Relaxed point defects in CaGeSe2 (Pnma)

Each is one defect in a periodic cell, named by the atoms that it adds and removes. Nearby atoms may have rearranged, and its site needn't be the most stable one. Unless it was free, the lattice is the bulk crystal's, which may come from another functional.

One interstitial Ge atom (Ca16Ge17Se32, charge +3, atomic moments summing to 0.7 μB), loosely relaxed in r2SCAN+rVV10:
65
Lattice="0 8.0696 -7.1624 0 -8.0696 -7.1624 -14.7146 0 0" pbc="T T T"
Ca -14.668 0.955 -12.521
Ca -7.514 0.978 -12.461
Ge -11.546 -1.01 -11.562
Ge -11.587 3.028 -11.593
Se -5.636 3.029 -11.451
Se -5.625 -1.002 -11.387
Se -1.766 -1.072 -11.156
Se -1.785 3.028 -11.099
Se -12.867 -3.021 -10.305
Se -12.847 1.015 -10.294
Ge -3.193 -3.069 -10.162
Se -9.067 -2.996 -10.089
Se -9.056 1.038 -10.037
Ge -3.076 0.913 -9.833
Ca -7.382 -5.043 -9.057
Ca -14.504 -5.042 -8.975
Ca -7.34 -0.984 -8.993
Ca -14.493 -0.994 -8.922
Ca -14.53 3.028 -8.871
Ca -7.317 3.027 -8.93
Ge -10.427 -7.072 -7.981
Ge -10.428 -3.017 -7.98
Se -1.75 -7.07 -7.875
Se -1.749 -3.021 -7.871
Ge -10.442 1.028 -7.931
Ge -10.442 5.023 -7.932
Se -1.618 0.958 -7.848
Se -1.616 5.095 -7.848
Se -5.573 -6.999 -7.612
Se -5.571 -3.079 -7.617
Se -5.529 0.994 -7.604
Se -5.529 5.066 -7.604
Se -9.139 -5.045 -6.73
Se -9.134 -0.994 -6.709
Se -9.126 3.024 -6.665
Se -9.134 7.043 -6.71
Ge -2.272 -5.045 -6.585
Se -13.046 -5.041 -6.482
Se -12.949 -1 -6.485
Se -12.945 3.032 -6.476
Se -12.95 7.061 -6.483
Ge -4.74 -5.038 -6.443
Ge -4.234 3.029 -6.391
Ge -4.256 -0.972 -6.282
Ge -4.257 7.03 -6.279
Ca -14.665 -2.967 -5.36
Ca -14.701 1.016 -5.422
Ca -14.702 5.042 -5.42
Ca -7.513 -2.996 -5.301
Ca -7.392 1.014 -5.317
Ca -7.393 5.042 -5.318
Ge -11.546 -1 -4.4
Ge -11.546 3.032 -4.392
Se -5.625 -1.01 -4.227
Se -5.556 3.032 -4.24
Se -1.763 -0.948 -3.995
Se -1.769 3.024 -4.042
Se -12.845 -3.023 -3.132
Se -12.866 1.015 -3.145
Ge -3.19 1.045 -3
Se -9.055 -3.056 -2.875
Se -9.067 0.976 -2.928
Ge -3.075 -2.93 -2.671
Ca -14.492 -1.018 -1.759
Ca -7.338 -1.031 -1.832

One interstitial Ge atom (Ca16Ge17Se32, charge +1, atomic moments summing to 0.6 μB), loosely relaxed in r2SCAN+rVV10:
65
Lattice="0 8.0696 -7.1624 0 -8.0696 -7.1624 -14.7146 0 0" pbc="T T T"
Ge -4.009 -0.025 -12.749
Ca -7.527 1.024 -12.479
Ca -0.077 1.022 -12.528
Ge -11.652 -0.983 -11.526
Ge -11.689 3.025 -11.546
Se -5.712 -1.05 -11.401
Se -5.742 3.039 -11.383
Se -1.856 -1.039 -11.171
Se -1.775 3.007 -11.178
Se -12.953 1.023 -10.257
Se -12.905 -3.012 -10.216
Se -9.063 -2.989 -10.069
Se -9.099 0.986 -10.039
Ge -3.025 1.192 -9.971
Ge -3.116 -3.053 -9.879
Ca -7.333 -4.998 -8.972
Ca -7.338 2.981 -8.971
Ca -14.645 -5.034 -8.887
Ca -14.683 -0.993 -8.879
Ca -7.318 -0.995 -8.937
Ca -14.699 3.045 -8.916
Ge -10.443 -7.063 -7.975
Ge -10.442 -2.997 -7.98
Ge -10.45 5.037 -7.969
Se -1.713 -7.11 -7.852
Ge -10.454 0.999 -7.946
Se -1.719 -3.037 -7.815
Se -1.729 1.042 -7.839
Ge -3.505 6.63 -7.748
Se -5.691 -6.96 -7.592
Se -5.581 -2.976 -7.566
Se -5.588 4.901 -7.609
Se -1.707 5.044 -7.606
Se -5.604 0.967 -7.546
Se -9.206 -5.021 -6.711
Se -9.165 -1 -6.662
Se -9.175 3.006 -6.692
Se -9.199 7.047 -6.673
Se -13.057 -5.031 -6.462
Se -13.093 -0.998 -6.455
Ge -4.267 -1.018 -6.503
Se -13.049 3.066 -6.476
Se -13.022 7.085 -6.447
Ge -4.322 -5.186 -6.258
Ge -4.32 2.999 -6.328
Ca -0.116 -3.035 -5.371
Ca -0.092 1.066 -5.418
Ca -7.455 5.014 -5.351
Ca -7.484 -3.039 -5.317
Ca -7.466 1.029 -5.292
Ca -0.008 5.074 -5.289
Ge -11.699 -0.991 -4.391
Ge -11.683 3.038 -4.387
Se -5.605 -1.029 -4.204
Se -5.694 3.018 -4.231
Se -1.822 -0.909 -4.035
Se -1.803 3.056 -3.979
Se -12.959 -3.018 -3.11
Ge -3.72 -2.353 -3.07
Se -12.972 1.013 -3.128
Se -9.052 -3.02 -2.866
Se -9.05 0.993 -2.879
Ge -3.086 1.079 -2.81
Ca -14.626 -1.033 -1.716
Ca -7.328 -1.012 -1.725

Se in place of one Ca atom (Ca15Ge16Se33, charge +2), relaxed in r2SCAN+rVV10:
64
Lattice="0 8.0696 -7.1624 0 -8.0696 -7.1624 -14.7146 0 0" pbc="T T T"
Se -14.358 0.983 -12.786
Ca -7.44 1.004 -12.538
Se -5.713 -1.012 -11.445
Se -5.715 3.022 -11.447
Ge -11.392 3.057 -11.356
Ge -11.32 -1.049 -11.334
Se -1.784 -0.996 -11.203
Se -1.792 3.005 -11.192
Se -12.91 1.007 -10.421
Se -12.91 -3.02 -10.3
Se -9.146 -2.983 -10.095
Se -9.237 0.993 -10.144
Ge -3.055 -2.98 -9.925
Ge -3.053 1.005 -9.942
Ca -7.315 -5.029 -9.004
Ca -7.316 -0.992 -9.035
Ca -7.317 3.002 -9.036
Ca -14.628 -5.036 -8.928
Ca -14.684 -1.019 -8.921
Ca -14.69 3.027 -8.917
Ge -10.446 -7.066 -8.026
Ge -10.477 -3.007 -7.971
Ge -10.471 5.008 -7.978
Ge -10.507 1.002 -7.921
Se -1.691 -3.051 -7.85
Se -1.691 0.999 -7.843
Se -1.693 5.059 -7.841
Se -5.601 -7.059 -7.628
Se -1.563 -7.064 -7.614
Se -5.612 -3 -7.634
Se -5.628 1.008 -7.624
Se -5.609 5.013 -7.628
Se -9.198 -0.99 -6.765
Se -9.198 2.993 -6.769
Se -9.218 -5.028 -6.71
Se -9.223 7.036 -6.695
Se -13.041 -1.123 -6.485
Se -13.039 3.127 -6.487
Se -13.049 -5.197 -6.396
Ge -4.333 -5.046 -6.351
Ge -4.349 -1.004 -6.36
Ge -4.347 3.017 -6.356
Ge -4.333 7.059 -6.351
Se -13.039 7.198 -6.4
Ca -0.035 1.002 -5.465
Ca -0.162 -3.057 -5.381
Ca -7.44 -3.012 -5.351
Ca -7.436 5.017 -5.355
Ca -0.152 5.059 -5.379
Ca -7.434 1.003 -5.33
Ge -11.649 -1.028 -4.396
Ge -11.651 3.036 -4.394
Se -5.685 -1.011 -4.254
Se -5.684 3.019 -4.252
Se -1.802 -0.953 -4.002
Se -1.803 2.957 -3.998
Se -12.934 1.004 -3.159
Se -12.922 -3.038 -3.139
Se -9.133 -3.07 -2.925
Se -9.065 1.003 -2.899
Ge -3.057 -3.076 -2.76
Ge -2.858 0.999 -2.678
Ca -14.633 -1.022 -1.762
Ca -7.309 -1.028 -1.835

Se in place of one Ca atom (Ca15Ge16Se33, charge -2), loosely relaxed in r2SCAN+rVV10:
64
Lattice="0 8.0696 -7.1624 0 -8.0696 -7.1624 -14.7146 0 0" pbc="T T T"
Se -14.613 0.227 -13.738
Se -12.455 -0.725 -13.569
Ge -4.361 -0.958 -13.401
Ca -7.511 1.023 -12.344
Ge -11.598 3.034 -11.586
Se -5.737 -0.994 -11.312
Se -1.717 2.943 -11.257
Se -5.696 3.037 -11.336
Ge -11.485 -0.952 -11.178
Se -1.913 -1.106 -11.044
Se -12.989 -3.008 -10.3
Se -12.807 0.974 -10.119
Ge -3.015 1.011 -9.952
Ge -2.991 -3.145 -9.885
Se -9.06 -3.045 -9.947
Se -9.06 1.017 -9.924
Ca -14.642 2.998 -8.978
Ca -7.292 -5.035 -8.909
Ca -14.687 -1.053 -8.918
Ca -7.322 -1.025 -8.865
Ca -7.283 3.056 -8.895
Ca -0.073 -5.347 -8.701
Se -1.717 4.97 -7.953
Ge -10.437 -7.007 -7.87
Ge -10.583 1.019 -7.925
Ge -10.412 5.041 -7.918
Ge -10.522 -3.061 -7.793
Se -1.626 -3.13 -7.781
Se -1.668 0.999 -7.829
Se -5.567 -3.021 -7.494
Se -5.617 1.061 -7.523
Se -5.591 5.065 -7.469
Se -5.744 -7.058 -7.435
Se -9.133 7.061 -6.663
Se -9.099 -4.997 -6.615
Se -12.668 -4.861 -6.626
Se -9.159 -0.993 -6.594
Se -9.158 3.081 -6.649
Se -12.946 -0.958 -6.507
Se -13.008 3.208 -6.508
Ge -4.337 -5.084 -6.285
Ge -4.258 -0.974 -6.251
Ge -4.315 3.025 -6.264
Ca -14.71 5.461 -5.58
Ca -14.634 -3.157 -5.482
Ca -14.701 1.089 -5.485
Ca -7.475 1.039 -5.259
Ca -7.416 -2.991 -5.246
Ca -7.491 5.065 -5.215
Se -1.761 -1.209 -4.41
Ge -11.644 -0.994 -4.363
Ge -11.701 3.119 -4.374
Se -5.666 -0.964 -4.184
Se -5.698 3.053 -4.17
Se -1.51 3.266 -4.166
Ge -3.121 1.141 -3.661
Se -12.927 -3.015 -3.127
Se -12.957 1.005 -3.145
Ge -2.992 -3.151 -2.947
Se -9.023 -3.02 -2.838
Se -9.03 1.013 -2.835
Ca -0.241 -0.964 -1.977
Ca -7.28 -0.996 -1.763
Se -2.396 0.971 -1.389

Se in place of one Ca atom (Ca15Ge16Se33, charge -4), loosely relaxed in r2SCAN+rVV10:
64
Lattice="0 8.0696 -7.1624 0 -8.0696 -7.1624 -14.7146 0 0" pbc="T T T"
Ge -4.139 -1.119 -13.132
Ge -12.423 0.519 -12.653
Ca -7.511 1.038 -12.487
Se -14.684 0.09 -11.994
Se -5.868 -1.007 -11.374
Se -5.678 2.984 -11.389
Ge -11.529 3.093 -11.426
Se -1.877 3.145 -11.086
Se -2.459 -1.669 -11.05
Se -12.879 -3.133 -10.251
Se -9.038 -3.051 -10.029
Se -9.008 1.009 -10.004
Ge -3.07 0.97 -9.945
Se -12.537 1.54 -9.676
Ge -3.15 -3.631 -9.624
Ca -14.462 -0.878 -9.262
Ca -7.28 -5.059 -8.972
Ca -14.594 -5.077 -8.929
Ca -7.338 -1.044 -8.91
Ca -7.282 3.034 -8.932
Ca -14.713 3.192 -8.876
Se -1.636 0.967 -7.965
Ge -10.569 1.092 -8.048
Ge -10.415 -7.192 -7.933
Se -1.795 -6.985 -7.931
Ge -10.418 -3.066 -7.931
Se -1.497 -2.921 -7.909
Ge -10.481 5.114 -7.923
Se -1.729 5.155 -7.76
Se -5.616 -6.987 -7.564
Se -5.563 -3.007 -7.558
Se -5.544 0.98 -7.609
Se -5.531 5.002 -7.477
Se -12.577 6.837 -7.269
Se -9.094 -5.04 -6.715
Se -9.101 2.991 -6.689
Se -9.073 7.024 -6.743
Se -9.104 -1.162 -6.644
Se -13.074 -1.083 -6.577
Se -12.952 -5.148 -6.485
Se -13.085 3.114 -6.428
Ge -4.318 -5.115 -6.344
Ge -4.275 -1.033 -6.325
Ge -4.29 3.002 -6.29
Ca -0.087 -3.175 -5.455
Ca -0.039 0.969 -5.498
Ca -7.509 0.946 -5.356
Ca -14.644 5.353 -5.405
Ca -7.436 -3.068 -5.291
Ca -7.513 4.996 -5.308
Ge -11.692 -0.996 -4.479
Se -5.682 -1.016 -4.283
Se -5.746 2.984 -4.288
Ge -11.704 3.102 -4.349
Se -1.79 -1.068 -4.145
Se -1.674 2.931 -4.133
Se -12.944 -2.936 -3.24
Se -12.947 0.979 -3.221
Se -8.979 -2.989 -2.867
Se -8.997 0.947 -2.869
Ge -3.02 1.049 -2.858
Ge -3.066 -2.969 -2.747
Ca -7.174 -1.012 -1.795
Ca -0.074 -0.909 -1.827

Se in place of one Ca atom (Ca15Ge16Se33, charge +1, atomic moments summing to 0.7 μB), relaxed in r2SCAN+rVV10:
64
Lattice="0 8.0696 -7.1624 0 -8.0696 -7.1624 -14.7146 0 0" pbc="T T T"
Se -13.017 -0.835 -13.535
Se -14.381 0.993 -12.896
Ca -7.436 1.004 -12.524
Se -5.699 -1.01 -11.441
Se -5.698 3.018 -11.441
Ge -11.445 3.011 -11.261
Ge -11.404 -0.989 -11.249
Se -1.791 -1.01 -11.195
Se -1.787 3.014 -11.187
Se -12.929 -3.03 -10.273
Se -9.117 -2.992 -10.081
Se -12.719 1.012 -10.087
Se -9.153 0.994 -10.108
Ge -3.04 1.003 -9.953
Ge -3.046 -2.991 -9.947
Ca -7.313 -5.036 -9.006
Ca -7.289 -1.006 -9.017
Ca -7.288 3.013 -9.018
Ca -14.709 -5.076 -8.922
Ca -14.675 -1.013 -8.926
Ca -14.677 3.021 -8.916
Ge -10.427 -7.067 -8.014
Ge -10.441 -3.018 -7.955
Ge -10.531 1.004 -7.964
Ge -10.439 5.022 -7.961
Se -1.841 -7.065 -7.913
Se -1.685 -3.04 -7.842
Se -1.692 0.999 -7.841
Se -1.686 5.048 -7.837
Se -5.613 -7.06 -7.633
Se -5.601 -3.017 -7.624
Se -5.612 1.006 -7.618
Se -5.601 5.028 -7.62
Se -9.168 3.048 -6.754
Se -9.192 -5.05 -6.716
Se -9.169 -1.044 -6.748
Se -9.193 7.055 -6.708
Se -13.025 -1.108 -6.477
Se -13.022 3.113 -6.473
Se -13.024 -5.233 -6.371
Ge -4.324 -5.058 -6.36
Ge -4.336 -1.015 -6.357
Ge -4.335 3.024 -6.355
Ge -4.323 7.067 -6.358
Ca -0.04 1.001 -5.454
Ca -0.131 -3.074 -5.388
Ca -7.44 -3.033 -5.35
Ca -7.456 1.001 -5.352
Ca -7.438 5.036 -5.351
Ca -0.123 5.079 -5.385
Ge -11.655 -1.033 -4.38
Ge -11.654 3.043 -4.374
Se -5.695 -1.008 -4.264
Se -5.697 3.015 -4.265
Se -1.792 -1.019 -4.07
Se -1.793 3.022 -4.072
Se -12.939 -3.027 -3.113
Se -12.954 1.005 -3.136
Se -9.108 -3.065 -2.916
Se -9.063 1.001 -2.91
Ge -3.035 1.003 -2.889
Ge -3.045 -3.073 -2.783
Ca -14.711 -0.982 -1.755
Ca -7.307 -1.023 -1.837

Se in place of one Ca atom (Ca15Ge16Se33, charge -1, atomic moments summing to 0.7 μB), loosely relaxed in r2SCAN+rVV10:
64
Lattice="0 8.0696 -7.1624 0 -8.0696 -7.1624 -14.7146 0 0" pbc="T T T"
Se -12.318 -0.78 -13.438
Se -14.494 0.048 -13.356
Ca -7.442 1 -12.457
Ge -11.643 3.07 -11.587
Se -5.722 -1.027 -11.384
Se -5.684 3.019 -11.405
Se -1.782 3.049 -11.219
Se -1.912 -1.072 -11.12
Ge -11.363 -0.877 -11.044
Se -12.989 -3.018 -10.256
Se -12.799 1.025 -10.088
Se -9.08 -3.073 -10.024
Se -9.099 0.983 -10.04
Ge -3.047 1.064 -9.955
Ge -3.051 -3.041 -9.892
Ca -7.29 -5.067 -8.989
Ca -7.343 -1.049 -8.952
Ca -14.66 3.049 -8.963
Ca -7.289 3.017 -8.981
Ca -14.699 -0.98 -8.943
Ca -14.682 -5.069 -8.828
Se -1.979 -6.974 -8.037
Ge -10.598 1.014 -7.977
Ge -10.387 5.025 -7.987
Ge -10.408 -7.061 -7.938
Ge -10.523 -3.095 -7.866
Se -1.698 1.048 -7.852
Se -1.713 5.024 -7.877
Se -1.692 -3.011 -7.796
Se -5.627 -7.076 -7.567
Se -5.588 -3.04 -7.593
Se -5.613 1.006 -7.611
Se -5.606 5.03 -7.562
Se -9.123 -5.066 -6.7
Se -9.189 -1.049 -6.677
Se -9.158 3.048 -6.734
Se -9.087 7.051 -6.731
Se -12.812 -4.88 -6.56
Se -13.016 -0.937 -6.506
Se -13.024 3.149 -6.484
Ge -4.299 -1.014 -6.355
Ge -4.298 -5.072 -6.338
Ge -4.334 3.017 -6.341
Ge -4.33 7.054 -6.297
Ca -0.034 5.249 -5.478
Ca -0.014 -3.062 -5.435
Ca -0.062 1.081 -5.446
Ca -7.436 -3.034 -5.329
Ca -7.486 0.998 -5.349
Ca -7.478 5.025 -5.293
Ge -11.681 -0.964 -4.385
Ge -11.701 3.108 -4.351
Se -5.69 -0.998 -4.29
Se -5.712 3.008 -4.264
Se -1.803 -1.013 -4.163
Se -1.713 3.143 -4.088
Se -12.957 -2.959 -3.118
Se -12.98 1.032 -3.122
Ge -3.099 1.087 -3.023
Se -9.026 -3.045 -2.91
Se -9.043 0.988 -2.901
Ge -3.043 -3.076 -2.842
Ca -7.262 -1.02 -1.848
Ca -0.107 -0.936 -1.789

Se in place of one Ca atom (Ca15Ge16Se33, charge -3, atomic moments summing to 0.6 μB), relaxed in r2SCAN+rVV10:
64
Lattice="0 8.0696 -7.1624 0 -8.0696 -7.1624 -14.7146 0 0" pbc="T T T"
Ge -4.203 -1.08 -13.319
Ge -12.196 0.573 -12.808
Ca -7.465 0.984 -12.476
Se -14.35 0.298 -11.729
Se -5.788 -1.06 -11.392
Se -5.705 2.993 -11.394
Ge -11.528 3.136 -11.407
Se -2.238 -1.38 -11.13
Se -1.913 3.13 -11.087
Se -12.899 -3.176 -10.182
Se -9.016 -3.08 -10.043
Se -8.996 0.981 -10.022
Ge -3.12 0.978 -9.938
Ge -3.177 -3.35 -9.811
Se -12.575 1.425 -9.713
Ca -14.563 -0.997 -9.109
Ca -7.225 -5.077 -8.985
Ca -7.299 3.025 -8.956
Ca -14.658 -5.107 -8.889
Ca -7.309 -1.066 -8.939
Ca -0.022 3.13 -8.875
Ge -10.451 -3.088 -7.998
Ge -10.485 1.064 -8.045
Ge -10.322 -7.111 -7.947
Se -1.775 -7.063 -7.85
Se -1.629 -3.002 -7.868
Se -1.676 0.95 -7.932
Ge -10.508 5.113 -7.929
Se -1.726 5.118 -7.739
Se -5.57 0.972 -7.616
Se -5.578 -7.059 -7.55
Se -5.583 -3.049 -7.539
Se -5.567 4.977 -7.533
Se -12.673 6.821 -7.207
Se -9.08 7.017 -6.755
Se -9.075 -5.088 -6.737
Se -9.148 -1.122 -6.697
Se -9.129 2.975 -6.707
Se -12.91 -5.102 -6.484
Se -13.105 -1.063 -6.541
Se -13.114 3.133 -6.417
Ge -4.293 -5.092 -6.298
Ge -4.277 -1.044 -6.332
Ge -4.286 2.978 -6.327
Ca -0.119 -3.17 -5.451
Ca -0.093 1.012 -5.478
Ca -7.491 0.947 -5.369
Ca -14.555 5.438 -5.383
Ca -7.469 -3.064 -5.308
Ca -7.492 4.981 -5.325
Ge -11.727 -0.994 -4.451
Se -5.699 -1.035 -4.296
Se -5.721 2.961 -4.304
Ge -11.732 3.072 -4.333
Se -1.834 -1.055 -4.148
Se -1.744 2.985 -4.065
Se -12.975 -2.961 -3.218
Se -12.985 0.972 -3.207
Se -9.034 -3.006 -2.885
Se -8.975 0.962 -2.884
Ge -3.029 1.021 -2.779
Ge -3.089 -2.98 -2.708
Ca -0.093 -0.953 -1.863
Ca -7.198 -1.042 -1.821

Se in place of one Ca atom (Ca15Ge16Se33, charge -5, atomic moments summing to 0.5 μB), relaxed in r2SCAN+rVV10:
64
Lattice="0 8.0696 -7.1624 0 -8.0696 -7.1624 -14.7146 0 0" pbc="T T T"
Ge -12.497 0.522 -12.666
Ge -3.773 -0.529 -12.47
Ca -7.476 0.963 -12.482
Se -0.058 0.165 -12.001
Ge -11.521 3.089 -11.44
Se -5.862 -1.074 -11.334
Se -5.63 2.86 -11.329
Se -1.933 3.326 -11.065
Se -2.366 -1.747 -10.837
Se -12.908 -3.032 -10.263
Se -8.98 -3.086 -10.051
Ge -3.265 1.367 -10.099
Se -9.058 0.915 -10.042
Se -12.578 1.598 -9.659
Ge -3.239 -3.723 -9.513
Ca -14.598 -0.815 -9.275
Ca -7.187 -5.055 -8.959
Ca -14.571 -5.031 -8.973
Ca -7.316 -1.067 -8.878
Ca -7.344 2.944 -8.949
Ca -0.035 3.251 -8.871
Ge -10.616 1.036 -8.098
Se -1.759 -6.947 -7.997
Se -1.701 1.072 -8.047
Ge -10.353 -7.185 -7.928
Ge -10.346 -3.096 -7.945
Se -1.516 -2.958 -7.884
Ge -10.474 5.076 -7.945
Se -1.729 5.242 -7.759
Se -5.665 -7.088 -7.611
Se -5.509 -2.95 -7.61
Se -5.604 0.957 -7.6
Se -5.609 4.85 -7.625
Se -12.611 6.825 -7.246
Se -9.04 -5.087 -6.708
Se -9.171 2.947 -6.69
Se -9.074 6.976 -6.734
Se -9.085 -1.249 -6.608
Se -13.105 -1.045 -6.628
Se -12.957 -5.128 -6.506
Ge -4.318 -1.054 -6.412
Ge -4.36 3.028 -6.401
Se -13.128 3.161 -6.447
Ge -4.004 -5.936 -6.116
Ca -0.099 1.015 -5.569
Ca -0.065 -3.128 -5.481
Ca -7.44 4.94 -5.379
Ca -14.676 5.403 -5.419
Ca -7.304 -3.135 -5.315
Ca -7.508 0.907 -5.348
Ge -11.719 -0.949 -4.532
Ge -11.762 3.185 -4.366
Se -5.675 -1.043 -4.277
Se -5.749 2.941 -4.306
Se -1.754 -1.025 -4.148
Se -1.678 2.935 -4.13
Se -12.934 -2.913 -3.275
Se -12.963 1.015 -3.262
Se -8.997 -3.05 -2.914
Ge -3.02 1.074 -2.93
Se -8.948 0.929 -2.839
Ge -3.13 -2.79 -2.69
Ca -0.036 -0.877 -1.857
Ca -7.158 -1.113 -1.792

Se in place of one Ge atom (Ca16Ge15Se33, charge +2), loosely relaxed in r2SCAN+rVV10:
64
Lattice="0 8.0696 -7.1624 0 -8.0696 -7.1624 -14.7146 0 0" pbc="T T T"
Ca -7.379 1.01 -12.486
Ca -0.1 1.007 -12.546
Ge -11.655 -1.123 -11.584
Se -12.42 3.018 -11.612
Se -5.647 -1.033 -11.427
Se -5.617 3.019 -11.419
Se -1.805 -0.994 -11.153
Se -1.776 3.029 -11.188
Se -12.973 -3.062 -10.303
Se -12.826 0.82 -10.211
Se -9.013 -3.048 -10.063
Se -8.981 0.988 -10.069
Ge -3.113 -2.996 -9.891
Ge -3.077 1.023 -9.915
Ca -7.222 -5.056 -9.001
Ca -0.091 -5.031 -8.996
Ca -7.234 -1.033 -8.997
Ca -7.225 3.009 -8.999
Ca -14.698 -1.055 -8.874
Ca -14.612 3.042 -8.939
Ge -10.366 5.056 -8.065
Ge -10.324 -7.024 -7.97
Ge -10.331 -3.061 -7.977
Ge -10.354 0.987 -8.045
Se -1.676 1.037 -7.851
Se -1.692 5.037 -7.859
Se -1.746 -7.027 -7.802
Se -1.731 -3.033 -7.781
Se -5.528 -7.082 -7.591
Se -5.53 -3.045 -7.592
Se -5.541 0.978 -7.597
Se -5.541 5.034 -7.593
Se -12.856 -5.1 -6.755
Se -9.134 3.017 -6.768
Se -9.079 -5.049 -6.736
Se -9.121 -1.04 -6.741
Se -9.127 7.089 -6.738
Se -13.063 3.039 -6.486
Se -13.052 7.087 -6.461
Se -13.047 -1.026 -6.446
Ge -4.274 3.007 -6.353
Ge -4.248 -5.059 -6.341
Ge -4.259 -1.016 -6.34
Ge -4.262 7.034 -6.339
Ca -0.064 -3.032 -5.365
Ca -0.109 1.02 -5.412
Ca -0.118 5.051 -5.421
Ca -7.379 -3.037 -5.327
Ca -7.421 0.998 -5.35
Ca -7.422 5.039 -5.35
Ge -11.66 -0.869 -4.381
Ge -11.709 3.038 -4.407
Se -5.647 -0.997 -4.269
Se -5.678 3.019 -4.288
Se -1.897 3.052 -4.052
Se -1.804 -1.004 -4.012
Se -12.973 1.085 -3.129
Se -12.794 -2.771 -2.99
Se -8.975 -3.04 -2.908
Se -9.006 0.995 -2.893
Ge -3.088 -3.024 -2.767
Ge -3.12 0.999 -2.745
Ca -7.228 -1.016 -1.832
Ca -14.712 -0.948 -1.722

Se in place of one Ge atom (Ca16Ge15Se33, charge +1, atomic moments summing to 0.7 μB), loosely relaxed in r2SCAN+rVV10:
64
Lattice="0 8.0696 -7.1624 0 -8.0696 -7.1624 -14.7146 0 0" pbc="T T T"
Ca -7.383 1.005 -12.488
Ca -0.085 1.014 -12.541
Ge -11.64 -1.125 -11.581
Se -12.457 3.019 -11.592
Se -5.642 -1.034 -11.429
Se -5.621 3.017 -11.42
Se -1.803 -0.999 -11.161
Se -1.781 3.03 -11.192
Se -12.973 -3.063 -10.297
Se -12.835 0.791 -10.198
Se -9.015 -3.045 -10.07
Se -8.99 0.99 -10.074
Ge -3.116 -3.004 -9.893
Ge -3.084 1.02 -9.918
Ca -7.236 -5.054 -9.003
Ca -0.082 -5.031 -8.99
Ca -7.245 -1.03 -8.997
Ca -14.605 3.043 -8.95
Ca -7.243 3.012 -8.996
Ca -14.702 -1.06 -8.871
Ge -10.329 -7.034 -7.968
Ge -10.333 -3.063 -7.971
Ge -10.356 0.982 -8.033
Ge -10.37 5.051 -8.049
Se -1.674 1.041 -7.86
Se -1.684 5.035 -7.863
Se -1.745 -7.027 -7.799
Se -1.735 -3.038 -7.784
Se -5.531 -7.075 -7.599
Se -5.531 -3.039 -7.599
Se -5.539 0.987 -7.604
Se -5.541 5.039 -7.602
Se -12.858 -5.073 -6.754
Se -9.128 3.01 -6.751
Se -9.077 -5.052 -6.73
Se -9.11 -1.042 -6.729
Se -9.116 7.076 -6.727
Se -13.049 -1.024 -6.456
Se -13.06 3.038 -6.491
Se -13.052 7.089 -6.462
Ge -4.263 3.013 -6.355
Ge -4.246 -5.055 -6.341
Ge -4.256 -1.012 -6.341
Ge -4.257 7.038 -6.343
Ca -0.056 -3.033 -5.363
Ca -0.103 1.019 -5.418
Ca -0.109 5.051 -5.421
Ca -7.382 -3.039 -5.327
Ca -7.416 0.997 -5.349
Ca -7.419 5.034 -5.35
Ge -11.645 -0.87 -4.391
Ge -11.701 3.038 -4.406
Se -5.64 -1.001 -4.266
Se -5.663 3.018 -4.286
Se -1.885 3.042 -4.053
Se -1.8 -1.007 -4.013
Se -12.974 1.083 -3.131
Se -12.812 -2.752 -2.994
Se -8.988 -3.036 -2.913
Se -9.01 1.001 -2.905
Ge -3.09 -3.023 -2.763
Ge -3.121 0.998 -2.744
Ca -7.245 -1.013 -1.833
Ca -14.708 -0.939 -1.717

Ca in place of one Se atom (Ca17Ge16Se31, charge +2), loosely relaxed in r2SCAN+rVV10:
64
Lattice="0 8.0696 -7.1624 0 -8.0696 -7.1624 -14.7146 0 0" pbc="T T T"
Ca -7.222 1.129 -12.55
Ca -0.381 0.839 -12.464
Ca -10.933 1.212 -12.478
Se -5.652 -0.977 -11.423
Se -5.565 3.151 -11.412
Ge -11.823 -1.309 -11.327
Se -1.818 3.035 -11.233
Se -1.92 -1.131 -11.138
Ge -10.905 3.418 -10.442
Se -13.062 -3.161 -10.308
Se -13.029 0.883 -10.347
Se -9.051 1.14 -10.202
Se -9.107 -2.98 -10.101
Ge -3.197 -3.117 -9.909
Ge -3.195 1.005 -9.898
Ca -0.105 -5.123 -9.128
Ca -7.265 -4.969 -9.081
Ca -7.365 -0.968 -9.019
Ca -14.678 3.016 -8.986
Ca -7.258 3.112 -9.041
Ca -0.029 -1.053 -8.899
Ge -10.772 1.637 -8.259
Ge -10.752 4.641 -8.016
Se -1.696 -3.15 -7.854
Ge -10.381 -2.914 -7.923
Se -1.74 1.015 -7.877
Se -1.697 5.045 -7.88
Se -1.681 -7.054 -7.845
Se -5.482 -6.976 -7.691
Se -5.558 -2.966 -7.658
Se -5.55 1.042 -7.72
Se -5.591 5.14 -7.659
Se -9.112 -5.016 -6.791
Se -9.143 -1.092 -6.722
Se -9.156 3.065 -6.746
Se -9.094 7.374 -6.706
Se -13.125 -1.117 -6.523
Se -13.005 3.057 -6.548
Ge -4.232 -4.943 -6.375
Ge -4.302 -0.963 -6.379
Ge -4.309 3.089 -6.404
Ge -4.293 7.101 -6.351
Se -13.055 7.209 -6.397
Ca -7.424 0.985 -5.485
Ca -0.109 1 -5.49
Ca -0.159 5.035 -5.478
Ca -7.414 -2.986 -5.378
Ca -0.287 -2.911 -5.358
Ca -7.504 5.174 -5.396
Ge -11.688 -1.03 -4.498
Ge -11.618 2.964 -4.42
Se -5.75 3.084 -4.383
Se -5.658 -0.95 -4.286
Se -1.923 2.99 -4.139
Se -1.838 -0.955 -3.98
Se -12.996 -2.941 -3.208
Se -12.962 1.04 -3.225
Se -9.011 1.044 -3.06
Se -9.113 -2.928 -2.925
Ge -3.139 -3.001 -2.761
Ge -3.172 1.002 -2.754
Ca -7.26 -0.902 -1.828
Ca -14.623 -0.994 -1.736
Ge -10.295 1.023 -1.063
